Relaxed surfaces of RbScHf2Se6 (P-31m)

Miller indices refer to the conventional cell with roughly a = 6.6 Å, c = 8.3 Å. A slab's termination, or an adsorbate's site, needn't be the most stable one. Unless it was free, the lattice is the bulk crystal's, which may come from another functional.

A (0001) slab (8 Hf, 4 Rb, 4 Sc and 24 Se atoms), relaxed in r2SCAN+rVV10:
40
Lattice="6.5842 0 0 0 11.4041 0 0 0 32.6665" pbc="T T F"
Rb 6.568 0 8.217
Se 4.356 0 10.628
Se 1.125 1.92 10.619
Se 4.402 3.753 10.577
Se 1.049 5.702 10.567
Se 4.402 7.652 10.577
Se 1.125 9.484 10.619
Hf 6.567 3.828 12.109
Sc 3.28 5.702 12.065
Hf 6.567 7.576 12.109
Sc 0.013 0 12.196
Hf 3.309 1.929 12.171
Hf 3.309 9.476 12.171
Se 2.251 0 13.695
Se 5.48 1.948 13.694
Se 2.167 3.789 13.658
Se 5.501 5.702 13.657
Se 2.167 7.615 13.658
Se 5.48 9.456 13.694
Rb 3.288 5.702 16.312
Rb 0.005 0 16.354
Se 4.376 0 19.01
Se 1.126 1.913 19.008
Se 4.396 3.754 18.972
Se 1.042 5.702 18.972
Se 4.396 7.65 18.972
Se 1.126 9.491 19.008
Hf 6.567 3.773 20.496
Sc 3.279 5.702 20.47
Hf 6.567 7.631 20.496
Sc 0.012 0 20.602
Hf 3.309 1.874 20.558
Hf 3.309 9.53 20.558
Se 2.167 3.782 22.047
Se 5.52 5.702 22.039
Se 2.167 7.622 22.047
Se 2.243 0 22.099
Se 5.474 1.949 22.089
Se 5.474 9.455 22.089
Rb 3.308 5.702 24.45

A (2-1-12) slab (8 Hf, 4 Rb, 4 Sc and 24 Se atoms), relaxed in r2SCAN+rVV10 with the first 20 atoms held:
40
Lattice="10.6597 0 0 0 11.4041 0 0 0 23.9014" pbc="T T F"
Se 0.66 5.702 10.539
Se 0.626 1.933 10.583
Se 0.626 9.471 10.583
Sc 2.526 0 10.656
Se 4.426 1.933 10.73
Hf 2.526 3.801 10.656
Rb 7.856 5.702 10.656
Hf 2.526 7.603 10.656
Se 4.426 9.471 10.73
Se 4.392 5.702 10.773
Se 9.287 0 13.128
Rb 5.823 0 13.245
Hf 0.493 1.901 13.245
Se 9.252 3.769 13.172
Sc 0.493 5.702 13.245
Se 9.252 7.635 13.172
Hf 0.493 9.503 13.245
Se 2.393 3.769 13.319
Se 2.393 7.635 13.319
Se 2.358 0 13.362
Se 6.188 0 7.491
Se 6.337 3.77 7.845
Se 6.337 7.634 7.845
Se 2.68 0 7.968
Se 2.676 3.756 7.985
Se 2.676 7.648 7.985
Rb 9.633 0 8.121
Hf 4.607 1.943 8.198
Sc 4.6 5.702 8.154
Hf 4.607 9.461 8.198
Sc 9.078 0 15.748
Hf 9.072 3.759 15.703
Hf 9.072 7.645 15.703
Rb 4.045 5.702 15.78
Se 0.342 1.946 15.916
Se 0.339 5.702 15.933
Se 0.342 9.458 15.916
Se 7.341 1.932 16.057
Se 7.341 9.472 16.057
Se 7.49 5.702 16.411

A (3-1-22) slab (12 Hf, 6 Rb, 6 Sc and 36 Se atoms), relaxed in r2SCAN+rVV10:
60
Lattice="10.6597 0 0 -2.5261 15.4046 0 0 0 26.9562" pbc="T T F"
Se 5.968 6.137 7.503
Se 6.536 1.409 7.799
Hf 6.578 3.851 8.346
Se 7.637 9.542 8.536
Rb 6.885 14.777 8.678
Se 8.974 4.368 8.82
Sc 8.115 7.013 8.833
Se -1.022 12.73 9.146
Se 0.01 7.648 9.322
Hf -0.813 10.194 9.613
Se 1.843 10.747 9.818
Se 3.461 0.448 9.894
Rb 4.552 8.443 9.975
Hf 1.243 13.372 10.235
Sc 5.98 0.961 10.39
Se 3.912 13.722 10.451
Se 5.635 3.716 10.687
Se 8.654 1.538 11.247
Hf 8.213 4.135 11.42
Se 7.584 6.764 11.411
Se 0.071 4.716 11.849
Hf -0.51 7.293 11.906
Se -1.165 9.926 12.114
Rb 2.792 2.634 12.355
Se 2.051 7.8 12.431
Sc 1.526 10.443 12.452
Se 0.955 13.121 12.734
Se 4.116 10.982 13.004
Hf 3.635 13.627 13.142
Se 5.579 0.805 13.223
Se 6.129 14.12 13.733
Hf 8.073 1.298 13.814
Se 7.592 3.943 13.952
Se 0.093 1.803 14.222
Sc -0.478 4.482 14.504
Se -1.003 7.125 14.525
Rb -1.744 12.29 14.601
Se 2.214 4.999 14.842
Hf 1.558 7.632 15.05
Se 0.977 10.208 15.107
Se 4.124 8.16 15.545
Hf 3.494 10.79 15.536
Se 3.054 13.386 15.71
Se 6.073 11.208 16.269
Se 7.796 1.202 16.505
Sc 5.728 13.963 16.566
Hf -0.195 1.553 16.721
Rb 7.156 6.482 16.981
Se 9.865 4.178 17.138
Se 8.247 14.477 17.062
Hf 1.861 4.73 17.343
Se 1.038 7.277 17.634
Se 2.07 2.195 17.81
Sc 3.593 7.912 18.123
Se 2.734 10.557 18.136
Rb 4.822 0.148 18.278
Se 4.071 5.382 18.42
Hf 5.13 11.073 18.61
Se 5.172 13.515 19.157
Se 5.74 8.788 19.453

A (11-20) slab (8 Hf, 4 Rb, 4 Sc and 24 Se atoms), relaxed in r2SCAN+rVV10 with the first 14 atoms held:
40
Lattice="8.3832 0 0 0 11.4041 0 0 0 28.0081" pbc="T T F"
Hf 0 1.901 12.358
Sc 0 5.702 12.358
Rb 4.192 5.702 12.358
Hf 0 9.503 12.358
Se 6.844 0 13.418
Se 6.844 3.769 13.474
Se 6.844 7.635 13.474
Se 1.54 1.933 14.534
Se 1.54 9.471 14.534
Se 1.54 5.702 14.59
Sc 0 0 15.65
Rb 4.192 0 15.65
Hf 0 3.801 15.65
Hf 0 7.603 15.65
Se 1.353 1.914 7.816
Se 1.37 5.702 7.804
Se 1.353 9.49 7.816
Rb 4.148 0 8.941
Sc 0.232 0 9.164
Hf 0.345 3.806 9.176
Hf 0.345 7.598 9.176
Se 6.943 1.968 10.129
Se 6.979 5.702 10.074
Se 6.943 9.436 10.129
Se 1.674 3.758 11.35
Se 1.674 7.646 11.35
Se 1.626 0 11.391
Se 6.758 5.702 16.617
Se 6.709 1.944 16.658
Se 6.709 9.46 16.658
Se 1.404 0 17.934
Se 1.441 3.734 17.879
Se 1.441 7.67 17.879
Hf 8.038 1.896 18.832
Sc 8.152 5.702 18.844
Hf 8.038 9.508 18.832
Rb 4.235 5.702 19.067
Se 7.013 0 20.204
Se 7.03 3.788 20.192
Se 7.03 7.616 20.192

A (2-1-11) slab (16 Hf, 8 Rb, 8 Sc and 48 Se atoms), relaxed in r2SCAN+rVV10 with the first 38 atoms held:
80
Lattice="10.6597 0 0 1.5407 19.2708 0 0 0 28.1571" pbc="T T F"
Se 0.556 1.936 12.07
Se 2.555 5.131 12.122
Se 4.588 8.305 12.07
Se 6.656 11.571 12.07
Se 8.655 14.767 12.122
Se 10.689 17.94 12.07
Sc 8.626 1.287 12.546
Hf 10.66 4.499 12.546
Hf 2.033 7.711 12.546
Sc 4.067 10.923 12.546
Hf 6.1 14.135 12.546
Hf 8.134 17.346 12.546
Se 6.037 0.639 13.022
Se 8.105 3.905 13.022
Se 10.138 7.079 12.971
Se 1.477 10.274 13.022
Se 3.545 13.541 13.022
Se 5.579 16.714 12.971
Rb 7.363 8.836 14.079
Rb 2.804 18.471 14.079
Se 0.522 4.131 15.135
Se 2.589 7.397 15.135
Se 6.622 13.766 15.135
Se 8.69 17.032 15.135
Se 9.148 0.957 15.187
Se 4.588 10.593 15.187
Hf 6.593 0.325 15.611
Hf 8.626 3.537 15.611
Sc 10.66 6.749 15.611
Hf 2.033 9.961 15.611
Hf 4.067 13.172 15.611
Sc 6.1 16.384 15.611
Se 6.071 2.905 16.035
Se 1.512 12.54 16.035
Se 8.07 6.1 16.087
Se 10.138 9.367 16.087
Se 3.511 15.736 16.087
Se 5.579 19.002 16.087
Se 1.614 19.238 8.37
Se 4.274 6.298 8.564
Se 6.368 9.448 8.643
Se 8.333 12.695 8.557
Se 2.36 2.976 8.79
Se 10.544 15.867 8.795
Hf 10.728 2.28 9.593
Sc 2.013 5.478 9.555
Hf 4.121 8.613 9.586
Hf 6.176 11.806 9.575
Sc 8.158 15.08 9.55
Rb 4.208 17.566 9.646
Hf 10.212 18.256 9.582
Se 8.086 1.617 9.943
Se 10.051 4.808 9.948
Se 3.549 11.262 9.893
Se 7.612 17.745 9.914
Se 1.499 8.133 9.99
Se 5.515 14.434 9.963
Rb 5.461 3.701 10.573
Rb 11.206 12.725 10.554
Rb 3.165 4.335 17.584
Rb 9.621 14.582 17.603
Se 9.235 3.229 18.21
Se 0.541 6.419 18.214
Se 2.555 9.562 18.243
Se 4.652 12.873 18.194
Se 8.668 19.174 18.167
Se 6.618 16.045 18.264
Rb 5.959 9.741 18.511
Sc 6.614 2.558 18.603
Hf 8.558 5.756 18.564
Hf 10.615 9.051 18.575
Sc 2.009 12.227 18.607
Hf 3.991 15.501 18.582
Hf 6.046 18.694 18.571
Se 6.266 5.06 19.368
Se 10.283 11.44 19.362
Se 3.799 17.859 19.515
Se 4.352 1.738 19.594
Se 1.834 14.612 19.601
Se 8.554 8.069 19.787

A (2-1-11) slab (8 Hf, 4 Rb, 4 Sc and 24 Se atoms), relaxed in r2SCAN+rVV10 with the first 16 atoms held:
40
Lattice="10.6597 0 0 4.5595 9.6354 0 0 0 27.1009" pbc="T T F"
Hf 8.626 0.962 11.49
Sc 6.593 4.174 11.49
Hf 4.56 7.386 11.49
Se 12.664 8.018 11.914
Se 6.071 1.556 11.966
Se 4.004 4.822 11.966
Rb 9.889 6.261 13.022
Se 9.148 1.33 14.079
Se 7.114 4.504 14.13
Se 5.115 7.7 14.079
Hf 6.593 1.924 14.555
Hf 4.56 5.136 14.555
Sc 13.186 8.348 14.555
Se 4.038 2.556 14.979
Se 12.664 5.73 15.03
Se 10.596 8.996 15.03
Se 11.048 2.494 7.714
Se 6.98 8.919 7.714
Se 9.146 5.79 7.886
Sc 0.08 0.051 8.584
Hf 8.894 3.377 8.694
Hf 6.856 6.595 8.694
Se 8.119 0.772 8.95
Se 6.234 3.947 8.862
Se 4.17 7.009 8.95
Rb 3.366 2.131 9.473
Se 0.555 0.351 11.174
Se 9.268 3.566 11.217
Se 7.187 6.852 11.217
Rb 1.272 0.805 16.313
Se 7.136 2.216 17.212
Se 5.055 5.503 17.212
Se 13.699 8.673 17.201
Rb 8.45 5.35 17.37
Sc 4.474 2.833 17.546
Hf 13.129 6.03 17.514
Hf 11.066 9.288 17.514
Se 4.209 0.357 18.344
Se 2.123 3.652 18.344
Se 11.03 6.983 18.71

A (11-21) slab (8 Hf, 4 Rb, 4 Sc and 24 Se atoms), relaxed in r2SCAN+rVV10 with the first 13 atoms held:
40
Lattice="10.6597 0 0 -4.5595 9.6354 0 0 0 28.2958" pbc="T T F"
Hf 2.033 0.962 12.616
Sc 4.067 4.174 12.616
Hf 6.1 7.386 12.616
Se 5.967 2.971 14.13
Se -2.694 6.167 14.079
Rb 0.77 6.261 14.148
Se -0.626 9.433 14.079
Se 2.167 3.089 14.217
Se 4.235 6.355 14.217
Se -4.426 9.551 14.165
Hf 4.067 1.924 15.68
Hf 6.1 5.136 15.68
Sc -2.526 8.348 15.68
Se 1.727 1.173 7.84
Se 3.771 4.361 7.814
Se 5.778 7.573 7.84
Rb -1.454 7.669 7.848
Hf 2.414 2.986 9.501
Hf 4.434 6.176 9.501
Sc -4.341 9.497 9.525
Se 2.273 5.31 10.912
Se 0.291 2.183 10.991
Se 4.252 8.439 10.991
Se 4.084 1.88 11.056
Se 6.148 5.14 11.056
Se -2.572 8.377 11.087
Rb 7.615 1.928 11.529
Se 5.859 0.723 17.135
Se 7.953 4.03 17.135
Se 4.099 4.154 17.143
Se 2.076 0.981 17.217
Se 6.102 7.339 17.217
Se -0.678 7.178 17.252
Rb 9.304 0.858 17.397
Sc 5.864 3.036 18.746
Hf -2.779 6.277 18.744
Hf -0.762 9.463 18.744
Se 4.656 1.491 20.407
Se 6.744 4.789 20.407
Se -2.254 8.176 20.355

A (22-41) slab (14 Hf, 7 Rb, 7 Sc and 42 Se atoms), relaxed in r2SCAN+rVV10 with the first 29 atoms held:
70
Lattice="11.4041 0 0 -5.7021 17.0866 0 0 0 28.3745" pbc="T T F"
Se 0 7.554 12.294
Se 3.769 7.565 12.349
Se 7.635 7.565 12.349
Hf 1.901 0.634 12.572
Sc 5.702 0.634 12.572
Hf 9.503 0.634 12.572
Se -1.933 10.791 12.796
Se 1.933 10.791 12.796
Se 5.702 10.801 12.85
Rb 0 13.608 13.38
Se 5.702 16.414 13.909
Se -1.933 16.425 13.964
Se 1.933 16.425 13.964
Sc 0 9.495 14.187
Hf 3.801 9.495 14.187
Hf 7.603 9.495 14.187
Se 1.933 2.564 14.411
Se 9.471 2.564 14.411
Se 5.702 2.575 14.465
Rb 0 5.382 14.995
Se 5.702 8.188 15.524
Se -1.933 8.199 15.579
Se 1.933 8.199 15.579
Sc 0 1.269 15.802
Hf 3.801 1.269 15.802
Hf 7.603 1.269 15.802
Se -3.769 11.425 16.026
Se 3.769 11.425 16.026
Se 0 11.436 16.081
Se 1.913 0.928 7.802
Se 9.491 0.928 7.802
Se 5.702 1.068 7.832
Rb 0 3.715 8.092
Se 0 9.493 9.345
Sc 0 0.137 9.402
Hf 3.813 0.311 9.385
Hf 7.591 0.311 9.385
Se 3.777 9.737 9.432
Se 7.627 9.737 9.432
Rb 5.702 12.84 10.035
Se 0 15.867 10.586
Se -3.724 15.832 10.675
Se 3.724 15.832 10.675
Hf -1.91 9.004 10.994
Hf 1.91 9.004 10.994
Sc 5.702 8.969 10.986
Se 0 2.004 11.24
Se 3.763 2.075 11.221
Se 7.641 2.075 11.221
Rb 5.702 4.804 12.091
Rb 5.702 14.223 16.553
Se -3.761 16.954 17.142
Se 0 16.977 17.069
Se 3.761 16.954 17.142
Hf -1.898 9.98 17.395
Hf 1.898 9.98 17.395
Sc 5.702 10.019 17.396
Se 3.755 3.181 17.59
Se 7.65 3.181 17.59
Se 0 3.185 17.716
Rb 5.702 6.126 18.495
Se 3.777 9.238 18.93
Se 7.627 9.238 18.93
Hf 1.892 1.677 18.972
Sc 5.702 1.715 18.974
Hf 9.512 1.677 18.972
Se 0 9.332 18.974
Se 0 0.874 20.48
Se 3.754 1.26 20.597
Se 7.65 1.26 20.597

A (21-31) slab (10 Hf, 5 Rb, 5 Sc and 30 Se atoms), relaxed in r2SCAN+rVV10 with the first 21 atoms held:
50
Lattice="10.6597 0 0 -0.4927 14.1453 0 0 0 27.7754" pbc="T T F"
Hf 4.067 3.206 11.777
Se 10.034 8.631 12.125
Se 6.234 8.765 12.184
Sc 2.033 0.071 12.473
Se 8 5.522 12.762
Se 4.2 5.656 12.821
Hf 10.167 11.081 13.168
Se 5.933 2.333 13.469
Rb 9.397 2.44 13.516
Se 2.201 2.547 13.564
Hf 8.134 7.945 13.864
Se 3.441 13.37 14.212
Se -0.359 13.504 14.271
Sc 6.1 4.81 14.56
Se 1.407 10.26 14.849
Se 8.267 10.395 14.908
Hf 4.067 1.674 15.256
Se 9.999 7.072 15.556
Rb 2.804 7.179 15.604
Se 6.268 7.286 15.651
Hf 1.541 12.684 15.951
Se 0.848 13.699 7.719
Se 9.832 10.221 8.491
Se 7.419 7.283 9.113
Rb 0.149 6.621 9.287
Hf 1.868 1.418 9.353
Hf -0.298 12.368 9.666
Se 2.149 3.857 9.808
Se 5.852 3.957 10.043
Sc 8.228 9.391 10.401
Se 3.913 0.699 10.646
Se -0.017 0.759 10.849
Hf 6.229 6.22 11.103
Se 1.461 11.664 11.368
Se 8.339 11.943 11.352
Rb 4.958 11.868 11.719
Se 8.028 3.988 16.287
Se 4.177 4.153 16.373
Sc 10.063 9.657 16.648
Se 6.095 0.926 16.772
Se 2.166 1.07 16.963
Hf 8.017 6.505 17.327
Se -0.317 11.995 17.623
Se 3.42 11.989 17.716
Rb 6.875 11.679 17.876
Hf 6.014 3.381 17.999
Sc 4.162 0.275 18.396
Se 8.679 8.619 18.57
Se 6.687 5.494 19.258
Se 4.937 2.163 19.944

A (21-30) slab (10 Hf, 5 Rb, 5 Sc and 30 Se atoms), relaxed in r2SCAN+rVV10 with the first 17 atoms held:
50
Lattice="8.3832 0 0 0 17.4201 0 0 0 27.37" pbc="T T F"
Sc 0 1.244 12.224
Rb 4.192 1.244 12.224
Se 6.844 7.044 12.187
Se 1.54 12.865 12.26
Se 1.54 9.153 12.918
Hf 0 14.932 12.942
Se 6.844 3.353 12.954
Se 1.54 5.357 13.649
Hf 0 11.199 13.661
Se 6.844 16.977 13.685
Se 6.844 13.265 14.343
Se 1.54 1.666 14.416
Sc 0 7.466 14.379
Rb 4.192 7.466 14.379
Hf 0 3.733 15.097
Se 6.844 9.575 15.11
Se 1.54 15.374 15.073
Se 0.908 0.405 7.575
Se 1.267 14.034 8.421
Hf 8.25 2.256 8.97
Se 7.007 4.42 9.122
Se 1.069 10.289 9.066
Hf 0.222 16.091 9.405
Rb 4.015 12.258 9.886
Se 6.761 0.623 10.144
Se 1.471 6.69 10.069
Sc 0.083 12.431 10.132
Se 1.554 2.872 10.735
Se 6.855 14.541 10.728
Hf 0.165 8.718 10.845
Hf 8.343 5.058 11.328
Se 1.627 16.52 11.489
Se 6.823 10.733 11.552
Se 6.73 5.793 15.821
Se 1.541 11.544 15.827
Hf 0.045 17.337 16.027
Se 6.849 2.074 16.514
Sc 8.269 13.662 16.482
Se 1.483 7.899 16.635
Rb 4.299 13.607 16.674
Se 1.574 4.398 17.185
Hf 8.205 9.956 17.208
Se 6.938 15.724 17.305
Hf 8.115 6.27 17.902
Se 1.493 0.566 18.128
Se 7.24 12.067 18.241
Sc 0.111 2.676 18.406
Rb 4.267 2.808 18.459
Se 7.165 8.371 18.954
Se 7.251 4.551 19.641

A (3-1-21) slab (20 Hf, 10 Rb, 10 Sc and 60 Se atoms), relaxed in r2SCAN+rVV10 with the first 38 atoms held:
100
Lattice="14.1539 0 0 -0.7421 21.3066 0 0 0 26.3365" pbc="T T F"
Se 10.205 0.419 11.405
Se 9.834 11.072 11.405
Se 5.506 3.739 11.5
Se 5.135 14.393 11.5
Hf 6.126 6.317 11.777
Hf 5.755 16.971 11.777
Se 2.469 1.599 12.137
Rb 11.671 5.247 12.125
Se 6.719 8.894 12.113
Se 2.098 12.252 12.137
Rb 11.3 15.9 12.125
Se 6.348 19.548 12.113
Hf 3.063 4.176 12.472
Hf 2.692 14.829 12.472
Se 3.682 6.754 12.75
Se 3.311 17.407 12.75
Se 13.137 10.075 12.844
Se 12.766 20.728 12.844
Sc 0 2.035 13.168
Sc -0.371 12.688 13.168
Se 0.645 4.648 13.492
Se 0.274 15.301 13.492
Se 10.1 7.969 13.587
Se 9.729 18.622 13.587
Hf 10.72 10.547 13.864
Hf 10.349 21.2 13.864
Se 11.685 2.47 14.2
Se 7.064 5.828 14.224
Rb 2.112 9.476 14.212
Se 11.314 13.124 14.2
Se 6.692 16.481 14.224
Rb 1.741 20.129 14.212
Hf 7.657 8.405 14.56
Hf 7.286 19.059 14.56
Se 8.648 0.33 14.837
Se 8.277 10.983 14.837
Se 3.949 3.651 14.931
Se 3.578 14.304 14.931
Se 6.696 4.239 7.482
Se 6.335 14.943 7.461
Se 8.321 8.706 8.306
Se 3.323 12.534 8.336
Se 7.987 19.382 8.333
Se 3.719 1.834 8.415
Hf 6.931 17.128 8.546
Hf 7.302 6.437 8.551
Se -0.289 21.289 8.781
Se 0.247 10.409 8.964
Sc 4.195 14.835 9.045
Sc 4.555 4.194 9.059
Rb 7.04 0.968 9.437
Se 4.998 6.908 9.418
Se 4.612 17.584 9.4
Rb 6.493 11.451 9.459
Hf 1.596 2.086 9.795
Hf 1.213 12.619 9.783
Se 2.058 4.677 10.05
Se 11.646 8.102 10.01
Se 1.686 15.276 10.022
Rb 1.166 18.562 10.026
Se 11.346 18.777 10.024
Hf 12.335 10.481 10.48
Hf 11.924 21.201 10.495
Se 13.221 2.555 10.712
Se 8.508 5.807 10.689
Se 12.865 13.169 10.665
Se 8.129 16.465 10.677
Sc 9.236 8.502 10.854
Sc 8.883 19.135 10.9
Sc 4.529 6.241 15.437
Sc 4.176 16.874 15.483
Se 0.933 1.514 15.624
Se 4.904 19.569 15.648
Se 5.283 8.91 15.659
Se 0.547 12.207 15.671
Hf 1.488 4.175 15.842
Hf 1.077 14.895 15.857
Se 2.066 6.599 16.313
Rb 12.246 6.814 16.31
Se 11.726 10.1 16.314
Se 1.766 17.274 16.327
Se 11.354 20.698 16.287
Hf 12.558 1.983 16.542
Hf 12.199 12.757 16.554
Rb 7.113 3.101 16.9
Se 8.8 7.792 16.937
Rb 6.919 13.924 16.877
Se 8.414 18.468 16.918
Sc 9.216 10.541 17.291
Sc 8.857 21.181 17.277
Se 13.165 14.966 17.372
Se 13.701 4.087 17.556
Hf 6.481 8.248 17.791
Hf 6.11 18.939 17.785
Se 10.435 2.236 17.921
Se 5.425 5.994 18.004
Se 10.089 12.842 18
Se 5.091 16.67 18.03
Se 7.077 10.433 18.876
Se 6.716 21.137 18.855

A (21-33) slab (14 Hf, 7 Rb, 7 Sc and 42 Se atoms), relaxed in r2SCAN+rVV10 with the first 34 atoms held:
70
Lattice="10.6597 0 0 2.0334 17.301 0 0 0 30.2762" pbc="T T F"
Sc 4.067 0.775 12.275
Se 6.622 4.615 12.462
Se 3.545 10.413 12.665
Hf 6.1 14.317 12.843
Se 6.656 0.895 13.07
Rb 11.43 12.438 13.128
Se 3.511 6.68 13.186
Hf 6.1 10.559 13.412
Se 8.655 14.463 13.59
Se 3.545 2.96 13.793
Sc 6.1 6.8 13.981
Se 8.655 10.641 14.169
Se 5.579 16.438 14.372
Hf 6.1 3.042 14.55
Rb 0.77 1.162 14.834
Se 8.69 6.921 14.776
Se 5.544 12.705 14.892
Hf 8.134 16.584 15.119
Se 8.655 3.187 15.297
Se 5.579 8.985 15.5
Sc 8.134 12.825 15.688
Se 10.689 16.666 15.876
Se 5.579 5.163 16.078
Hf 8.134 9.067 16.257
Rb 2.804 7.188 16.541
Se 10.723 12.946 16.483
Se 5.544 1.429 16.599
Hf 8.134 5.308 16.825
Se 10.689 9.212 17.004
Se 7.612 15.01 17.206
Sc 8.134 1.55 17.394
Se 10.689 5.39 17.582
Se 7.612 11.188 17.785
Hf 10.167 15.092 17.963
Se 1.542 0.246 8.103
Se 4.049 13.697 8.478
Se 3.959 9.839 9.133
Se 4.536 6.188 9.678
Hf 2.076 2.024 9.818
Rb 7.528 0.349 9.862
Hf 4.204 15.694 9.926
Se 4.562 2.333 10.123
Sc 4.258 12.011 10.49
Se 1.428 4.284 10.638
Se 6.649 15.882 10.662
Hf 4.322 8.319 11.092
Se 6.711 12.185 11.356
Hf 4.018 4.656 11.627
Rb 9.554 6.332 11.568
Se 1.439 0.469 11.673
Se 6.747 8.459 11.863
Se 3.524 14.23 12.018
Se 10.757 1.714 18.206
Rb 4.747 13.032 18.186
Se 7.456 7.424 18.252
Se 2.068 15.402 18.569
Hf 10.269 11.227 18.726
Se 7.516 3.735 18.944
Sc 9.913 7.585 19.165
Se 9.58 17.269 19.54
Se 2.068 11.568 19.579
Hf 9.968 3.865 19.713
Rb 4.665 1.906 19.896
Se 9.584 13.552 20.02
Hf 10.005 0.134 20.271
Se 9.615 9.678 20.578
Sc 12.085 13.821 20.555
Se 10.314 5.917 21.1
Se 10.228 2.237 21.686
Se 1.873 15.784 22.136
